Relaxed structures: Fm-3m MgO(100) on P-62m CaP(10-10)

10 cells of MgO(100) on 2 of CaP(10-10), with [011] along [0001]; the film is strained by +3.1% and −3.6% in the plane and +0.2% along its normal. The learned potential PET-MAD placed the film on the substrate, for up to three pairs of terminations. DFT then relaxed up to 6 Å on each side of the interface, with the rest of the substrate held and the rest of the film rigid, and the same atoms of each slab alone.

The interface (48 Ca, 90 Mg, 90 O and 48 P atoms), relaxed in r2SCAN+rVV10:
276
Lattice="5.7042 0 0 0 15.2519 0 0 0 57.6" pbc="T T F"
Ca 2.852 5.466 7.011
P 1.105 7.566 7.045
P 4.591 7.575 7.044
Ca 2.852 13.092 7.011
P 1.105 15.192 7.045
P 4.591 15.201 7.044
Ca 0.001 2.434 7.287
Ca 0.001 10.06 7.287
P 1.726 3.79 9.131
P 3.979 3.786 9.128
P 1.726 11.416 9.131
P 3.979 11.412 9.128
Ca 2.852 1.046 9.178
Ca 5.702 6.144 9.247
Ca 2.852 8.672 9.178
Ca 5.702 13.77 9.247
Ca 0 2.622 11.241
Ca 0 10.248 11.241
P 1.147 0 11.391
P 4.557 0 11.391
P 1.147 7.626 11.391
P 4.557 7.626 11.391
Ca 2.852 5.176 11.551
Ca 2.852 12.802 11.551
Ca 2.852 1.363 13.433
Ca 2.852 8.989 13.433
P 1.147 3.813 13.592
P 4.557 3.813 13.592
P 1.147 11.439 13.592
P 4.557 11.439 13.592
Ca 0 6.451 13.759
Ca 0 14.077 13.759
P 1.734 0 15.794
P 3.97 0 15.794
Ca 0 2.349 15.794
Ca 2.852 4.9 15.794
P 1.734 7.626 15.794
P 3.97 7.626 15.794
Ca 0 9.975 15.794
Ca 2.852 12.526 15.794
Ca 0 6.451 17.829
Ca 0 14.077 17.829
P 1.147 3.813 17.995
P 4.557 3.813 17.995
P 1.147 11.439 17.995
P 4.557 11.439 17.995
Ca 2.852 1.363 18.155
Ca 2.852 8.989 18.155
Ca 2.852 5.176 20.037
Ca 2.852 12.802 20.037
P 1.147 0 20.197
P 4.557 0 20.197
P 1.147 7.626 20.197
P 4.557 7.626 20.197
Ca 0 2.638 20.364
Ca 0 10.264 20.364
Ca 2.852 1.087 22.398
P 1.734 3.813 22.398
P 3.97 3.813 22.398
Ca 0 6.162 22.398
Ca 2.852 8.713 22.398
P 1.734 11.439 22.398
P 3.97 11.439 22.398
Ca 0 13.788 22.398
Ca 0 2.638 24.433
Ca 0 10.264 24.433
P 1.147 0 24.6
P 4.557 0 24.6
P 1.147 7.626 24.6
P 4.557 7.626 24.6
Ca 2.852 5.176 24.759
Ca 2.852 12.802 24.759
Ca 2.85 1.348 26.651
P 1.15 3.817 26.734
P 4.551 3.817 26.733
Ca 2.85 8.995 26.654
P 1.152 11.446 26.776
P 4.548 11.446 26.776
Ca 5.702 6.446 26.968
Ca 5.702 14.065 26.993
Ca 5.701 2.314 28.866
Ca 2.849 4.914 28.914
P 1.719 7.621 29.049
P 3.978 7.62 29.049
Ca 5.7 10.01 28.971
Ca 2.848 12.503 29.049
P 1.729 15.244 29.089
P 3.968 15.244 29.088
P 1.116 3.83 30.933
P 4.578 3.83 30.932
Ca 5.699 6.298 31.033
Ca 5.699 14.005 31.084
Ca 2.847 1.733 31.218
Ca 2.847 9.151 31.202
P 1.129 11.416 31.168
P 4.564 11.416 31.167
O 2.844 8.465 33.509
O 5.696 14.498 33.472
O 2.844 2.198 33.624
Mg 1.406 3.87 33.583
Mg 4.282 3.871 33.583
O 5.696 5.508 33.697
O 5.696 2.267 33.839
O 2.844 5.431 33.82
O 5.696 8.434 33.762
Mg 1.38 10.059 33.81
Mg 4.308 10.059 33.811
Mg 1.442 12.903 33.782
Mg 4.246 12.903 33.781
O 2.844 14.515 33.768
Mg 1.392 0.759 33.885
Mg 4.296 0.759 33.885
Mg 1.439 6.936 33.892
Mg 4.249 6.936 33.892
O 2.844 11.463 33.986
O 5.696 11.501 34.034
O 1.412 0.777 35.909
O 4.275 0.777 35.909
Mg 2.844 2.345 35.865
Mg 5.696 2.356 35.877
O 1.42 3.851 35.862
O 4.267 3.851 35.862
Mg 2.844 5.348 35.878
Mg 5.696 5.362 35.866
O 1.427 6.929 35.916
O 4.26 6.929 35.916
Mg 5.696 8.45 35.928
Mg 2.844 14.503 35.921
Mg 2.844 8.457 35.989
O 1.425 9.92 35.957
O 4.263 9.92 35.957
Mg 2.844 11.479 35.964
Mg 5.696 11.489 35.984
O 1.412 13.04 35.958
O 4.275 13.04 35.958
Mg 5.696 14.499 35.995
Mg 1.421 0.811 38.025
Mg 4.266 0.811 38.025
O 2.844 2.331 37.998
O 5.696 2.332 38.006
Mg 1.418 3.852 38.006
Mg 4.269 3.852 38.006
O 2.844 5.372 38.008
O 5.696 5.373 37.999
Mg 1.416 6.894 38.025
Mg 4.271 6.894 38.025
O 2.844 8.419 38.048
O 5.696 8.418 38.037
Mg 1.415 9.945 38.045
Mg 4.272 9.945 38.045
O 2.844 11.479 38.04
O 5.696 11.479 38.044
Mg 1.423 13.013 38.046
Mg 4.264 13.013 38.046
O 2.844 14.54 38.038
O 5.696 14.54 38.047
O 1.417 0.802 40.131
O 4.27 0.802 40.131
Mg 2.844 2.327 40.131
Mg 5.696 2.327 40.131
O 1.417 3.852 40.131
O 4.27 3.852 40.131
Mg 2.844 5.378 40.131
Mg 5.696 5.378 40.131
O 1.417 6.903 40.131
O 4.27 6.903 40.131
Mg 2.844 8.428 40.131
Mg 5.696 8.428 40.131
O 1.417 9.953 40.131
O 4.27 9.953 40.131
Mg 2.844 11.478 40.131
Mg 5.696 11.478 40.131
O 1.417 13.004 40.131
O 4.27 13.004 40.131
Mg 2.844 14.529 40.131
Mg 5.696 14.529 40.131
Mg 1.417 0.802 42.228
Mg 4.27 0.802 42.228
O 2.844 2.327 42.228
O 5.696 2.327 42.228
Mg 1.417 3.852 42.228
Mg 4.27 3.852 42.228
O 2.844 5.378 42.228
O 5.696 5.378 42.228
Mg 1.417 6.903 42.228
Mg 4.27 6.903 42.228
O 2.844 8.428 42.228
O 5.696 8.428 42.228
Mg 1.417 9.953 42.228
Mg 4.27 9.953 42.228
O 2.844 11.478 42.228
O 5.696 11.478 42.228
Mg 1.417 13.004 42.228
Mg 4.27 13.004 42.228
O 2.844 14.529 42.228
O 5.696 14.529 42.228
O 1.417 0.802 44.325
O 4.27 0.802 44.325
Mg 2.844 2.327 44.325
Mg 5.696 2.327 44.325
O 1.417 3.852 44.325
O 4.27 3.852 44.325
Mg 2.844 5.378 44.325
Mg 5.696 5.378 44.325
O 1.417 6.903 44.325
O 4.27 6.903 44.325
Mg 2.844 8.428 44.325
Mg 5.696 8.428 44.325
O 1.417 9.953 44.325
O 4.27 9.953 44.325
Mg 2.844 11.478 44.325
Mg 5.696 11.478 44.325
O 1.417 13.004 44.325
O 4.27 13.004 44.325
Mg 2.844 14.529 44.325
Mg 5.696 14.529 44.325
Mg 1.416 0.802 46.425
Mg 4.268 0.802 46.425
O 2.841 2.327 46.408
O 5.694 2.327 46.408
Mg 1.416 3.852 46.425
Mg 4.268 3.852 46.425
O 2.841 5.377 46.408
O 5.694 5.377 46.408
Mg 1.416 6.902 46.425
Mg 4.268 6.902 46.425
O 2.841 8.428 46.408
O 5.694 8.428 46.408
Mg 1.416 9.953 46.425
Mg 4.268 9.953 46.425
O 2.841 11.478 46.408
O 5.694 11.478 46.408
Mg 1.416 13.003 46.425
Mg 4.268 13.003 46.425
O 2.841 14.528 46.408
O 5.694 14.528 46.408
O 1.414 0.801 48.501
O 4.266 0.801 48.501
Mg 2.841 2.327 48.519
Mg 5.693 2.327 48.519
O 1.414 3.852 48.501
O 4.266 3.852 48.501
Mg 2.841 5.377 48.519
Mg 5.693 5.377 48.519
O 1.414 6.902 48.501
O 4.266 6.902 48.501
Mg 2.841 8.428 48.519
Mg 5.693 8.428 48.519
O 1.414 9.953 48.501
O 4.266 9.953 48.501
Mg 2.841 11.478 48.519
Mg 5.693 11.478 48.519
O 1.414 13.003 48.501
O 4.266 13.003 48.501
Mg 2.841 14.528 48.519
Mg 5.693 14.528 48.519
Mg 1.414 0.801 50.606
Mg 4.266 0.801 50.606
O 2.841 2.327 50.622
O 5.693 2.327 50.622
Mg 1.414 3.852 50.606
Mg 4.266 3.852 50.606
O 2.841 5.377 50.622
O 5.693 5.377 50.622
Mg 1.414 6.902 50.606
Mg 4.266 6.902 50.606
O 2.841 8.427 50.622
O 5.693 8.427 50.622
Mg 1.414 9.953 50.606
Mg 4.266 9.953 50.606
O 2.841 11.478 50.622
O 5.693 11.478 50.622
Mg 1.414 13.003 50.606
Mg 4.266 13.003 50.606
O 2.841 14.528 50.622
O 5.693 14.528 50.622

The strained slab of Fm-3m MgO(100) alone (90 Mg and 90 O atoms), relaxed in r2SCAN+rVV10:
180
Lattice="5.7042 0 0 0 15.2519 0 0 0 30.24" pbc="T T F"
Mg 1.416 0.795 6.736
Mg 4.268 0.795 6.737
O 2.842 2.32 6.696
O 5.694 2.32 6.696
Mg 1.416 3.845 6.737
Mg 4.268 3.845 6.737
O 2.842 5.37 6.696
O 5.694 5.37 6.696
Mg 1.416 6.896 6.737
Mg 4.268 6.896 6.736
O 2.842 8.421 6.696
O 5.694 8.421 6.696
Mg 1.416 9.946 6.736
Mg 4.268 9.946 6.736
O 2.842 11.471 6.696
O 5.694 11.471 6.696
Mg 1.416 12.996 6.736
Mg 4.268 12.996 6.736
O 2.842 14.522 6.696
O 5.694 14.522 6.696
O 1.416 0.795 8.823
O 4.268 0.795 8.823
Mg 2.842 2.32 8.817
Mg 5.694 2.32 8.817
O 1.416 3.845 8.824
O 4.268 3.845 8.824
Mg 2.842 5.37 8.817
Mg 5.694 5.37 8.817
O 1.416 6.896 8.823
O 4.268 6.896 8.823
Mg 2.842 8.421 8.817
Mg 5.694 8.421 8.817
O 1.416 9.946 8.824
O 4.268 9.946 8.824
Mg 2.842 11.471 8.817
Mg 5.694 11.471 8.817
O 1.416 12.996 8.823
O 4.268 12.996 8.824
Mg 2.842 14.522 8.817
Mg 5.694 14.522 8.817
Mg 1.416 0.795 10.922
Mg 4.268 0.795 10.922
O 2.842 2.32 10.922
O 5.694 2.32 10.922
Mg 1.416 3.845 10.922
Mg 4.268 3.845 10.922
O 2.842 5.37 10.922
O 5.694 5.37 10.922
Mg 1.416 6.896 10.922
Mg 4.268 6.896 10.922
O 2.842 8.421 10.922
O 5.694 8.421 10.922
Mg 1.416 9.946 10.922
Mg 4.268 9.946 10.922
O 2.842 11.471 10.922
O 5.694 11.471 10.922
Mg 1.416 12.996 10.922
Mg 4.268 12.996 10.922
O 2.842 14.522 10.922
O 5.694 14.522 10.922
O 1.416 0.795 13.023
O 4.269 0.795 13.023
Mg 2.842 2.32 13.023
Mg 5.694 2.32 13.023
O 1.416 3.845 13.023
O 4.269 3.845 13.023
Mg 2.842 5.37 13.023
Mg 5.694 5.37 13.023
O 1.416 6.896 13.023
O 4.269 6.896 13.023
Mg 2.842 8.421 13.023
Mg 5.694 8.421 13.023
O 1.416 9.946 13.023
O 4.269 9.946 13.023
Mg 2.842 11.471 13.023
Mg 5.694 11.471 13.023
O 1.416 12.996 13.023
O 4.269 12.996 13.023
Mg 2.842 14.522 13.023
Mg 5.694 14.522 13.023
Mg 1.416 0.795 15.12
Mg 4.269 0.795 15.12
O 2.842 2.32 15.12
O 5.694 2.32 15.12
Mg 1.416 3.845 15.12
Mg 4.269 3.845 15.12
O 2.842 5.37 15.12
O 5.694 5.37 15.12
Mg 1.416 6.896 15.12
Mg 4.269 6.896 15.12
O 2.842 8.421 15.12
O 5.694 8.421 15.12
Mg 1.416 9.946 15.12
Mg 4.269 9.946 15.12
O 2.842 11.471 15.12
O 5.694 11.471 15.12
Mg 1.416 12.996 15.12
Mg 4.269 12.996 15.12
O 2.842 14.522 15.12
O 5.694 14.522 15.12
O 1.416 0.795 17.218
O 4.269 0.795 17.218
Mg 2.842 2.32 17.218
Mg 5.694 2.32 17.218
O 1.416 3.845 17.218
O 4.269 3.845 17.218
Mg 2.842 5.37 17.218
Mg 5.694 5.37 17.218
O 1.416 6.896 17.218
O 4.269 6.896 17.218
Mg 2.842 8.421 17.218
Mg 5.694 8.421 17.218
O 1.416 9.946 17.218
O 4.269 9.946 17.218
Mg 2.842 11.471 17.218
Mg 5.694 11.471 17.218
O 1.416 12.996 17.218
O 4.269 12.996 17.218
Mg 2.842 14.522 17.218
Mg 5.694 14.522 17.218
Mg 1.415 0.794 19.317
Mg 4.267 0.794 19.317
O 2.84 2.32 19.3
O 5.692 2.32 19.3
Mg 1.415 3.845 19.317
Mg 4.267 3.845 19.317
O 2.84 5.37 19.3
O 5.692 5.37 19.3
Mg 1.415 6.895 19.317
Mg 4.267 6.895 19.317
O 2.84 8.42 19.3
O 5.692 8.42 19.3
Mg 1.415 9.946 19.317
Mg 4.267 9.946 19.317
O 2.84 11.471 19.3
O 5.692 11.471 19.3
Mg 1.415 12.996 19.317
Mg 4.267 12.996 19.317
O 2.84 14.521 19.3
O 5.692 14.521 19.3
O 1.413 0.794 21.393
O 4.265 0.794 21.393
Mg 2.84 2.32 21.411
Mg 5.692 2.32 21.411
O 1.413 3.845 21.393
O 4.265 3.845 21.393
Mg 2.84 5.37 21.411
Mg 5.692 5.37 21.411
O 1.413 6.895 21.393
O 4.265 6.895 21.393
Mg 2.84 8.421 21.411
Mg 5.692 8.421 21.411
O 1.413 9.945 21.393
O 4.265 9.945 21.393
Mg 2.84 11.471 21.411
Mg 5.692 11.471 21.411
O 1.413 12.996 21.393
O 4.265 12.996 21.393
Mg 2.84 14.521 21.411
Mg 5.692 14.521 21.411
Mg 1.413 0.794 23.498
Mg 4.265 0.794 23.498
O 2.84 2.32 23.514
O 5.692 2.32 23.514
Mg 1.413 3.845 23.498
Mg 4.265 3.845 23.498
O 2.84 5.37 23.514
O 5.692 5.37 23.514
Mg 1.413 6.895 23.498
Mg 4.265 6.895 23.498
O 2.84 8.42 23.514
O 5.692 8.42 23.514
Mg 1.413 9.945 23.498
Mg 4.265 9.945 23.498
O 2.84 11.471 23.514
O 5.692 11.471 23.514
Mg 1.413 12.996 23.498
Mg 4.265 12.996 23.498
O 2.84 14.521 23.514
O 5.692 14.521 23.514
